Relaxed crystal structures

PrGeBO5 (P31), relaxed in r2SCAN:
{"group": "P3_1", "cell": {"a": 12.109, "c": 6.789}, "sites": [["Pr", "3a", 0.0565, 0.5278, 0], ["Pr", "3a", 0.1379, 0.8615, 0.3368], ["Pr", "3a", 0.39, 0.1962, 0.9974], ["Ge", "3a", 0.0545, 0.5255, 0.4991], ["Ge", "3a", 0.1388, 0.2792, 0.1716], ["Ge", "3a", 0.3874, 0.1927, 0.4976], ["B", "3a", 0.0723, 0.044, 0.9728], ["B", "3a", 0.2891, 0.5939, 0.7019], ["B", "3a", 0.622, 0.3613, 0.2954], ["O", "3a", 0.0067, 0.9697, 0.4368], ["O", "3a", 0.0109, 0.8298, 0.6802], ["O", "3a", 0.0172, 0.1702, 0.3331], ["O", "3a", 0.094, 0.3502, 0.9937], ["O", "3a", 0.1151, 0.7494, 0.0149], ["O", "3a", 0.1521, 0.4959, 0.6614], ["O", "3a", 0.1631, 0.6487, 0.3393], ["O", "3a", 0.296, 0.6337, 0.9061], ["O", "3a", 0.3072, 0.2264, 0.6742], ["O", "3a", 0.3095, 0.0789, 0.3191], ["O", "3a", 0.4325, 0.4128, 0.0086], ["O", "3a", 0.4436, 0.0297, 0.9876], ["O", "3a", 0.4849, 0.3208, 0.3364], ["O", "3a", 0.4967, 0.1786, 0.6563], ["O", "3a", 0.6296, 0.3276, 0.092]]}

GeWO5 (P4/n), relaxed in r2SCAN:
{"group": "P4/n", "origin": 2, "cell": {"a": 6.467, "c": 4.093}, "sites": [["W", "2c", 0.25, 0.25, 0.1915], ["Ge", "2b", 0.25, 0.75, 0.5], ["O", "2c", 0.25, 0.25, 0.7667], ["O", "8g", 0.3048, 0.5339, 0.2629]]}

Hg2GeO4 (Fddd), relaxed in r2SCAN:
{"group": "Fddd", "origin": 2, "cell": {"a": 6.686, "b": 11.49, "c": 10.811}, "sites": [["Ge", "8a", 0.125, 0.125, 0.125], ["Hg", "16g", 0.125, 0.125, 0.4481], ["O", "32h", 0.9809, 0.0411, 0.228]]}

Mn2GeO6 (Cmmm), relaxed in r2SCAN:
{"group": "Cmmm", "cell": {"a": 6.213, "b": 18.657, "c": 2.864}, "sites": [["Ge", "2a", 0, 0, 0], ["Ge", "2c", 0.5, 0, 0.5], ["Mn", "4i", 0, 0.3328, 0], ["Mn", "4j", 0, 0.1669, 0.5], ["O", "4g", 0.306, 0, 0], ["O", "8p", 0.3049, 0.3333, 0], ["O", "4j", 0, 0.0647, 0.5], ["O", "4j", 0, 0.2679, 0.5], ["O", "4j", 0, 0.3979, 0.5]]}

Mn2GeO6 (Pmma), relaxed in r2SCAN:
{"group": "Pmma", "cell": {"a": 6.213, "b": 2.864, "c": 18.646}, "sites": [["Ge", "2e", 0.25, 0, 0.0835], ["Ge", "2f", 0.25, 0.5, 0.916], ["Mn", "2f", 0.25, 0.5, 0.2509], ["Mn", "2e", 0.25, 0, 0.7492], ["Mn", "2e", 0.25, 0, 0.4169], ["Mn", "2f", 0.25, 0.5, 0.5831], ["O", "2e", 0.25, 0, 0.8514], ["O", "2e", 0.25, 0, 0.9811], ["O", "2e", 0.25, 0, 0.1857], ["O", "2e", 0.25, 0, 0.3157], ["O", "2e", 0.25, 0, 0.5183], ["O", "2e", 0.25, 0, 0.648], ["O", "4j", 0.0559, 0.5, 0.0835], ["O", "4j", 0.0549, 0.5, 0.7494], ["O", "4j", 0.0548, 0.5, 0.417]]}

Mn2GeO6 (Pbcn), relaxed in r2SCAN:
{"group": "Pbcn", "cell": {"a": 12.86, "b": 5.316, "c": 4.784}, "sites": [["Ge", "4c", 0, 0.151, 0.25], ["Mn", "8d", 0.1672, 0.3555, 0.7548], ["O", "8d", 0.0888, 0.3864, 0.4222], ["O", "8d", 0.0776, 0.116, 0.9235], ["O", "8d", 0.2555, 0.115, 0.5835]]}
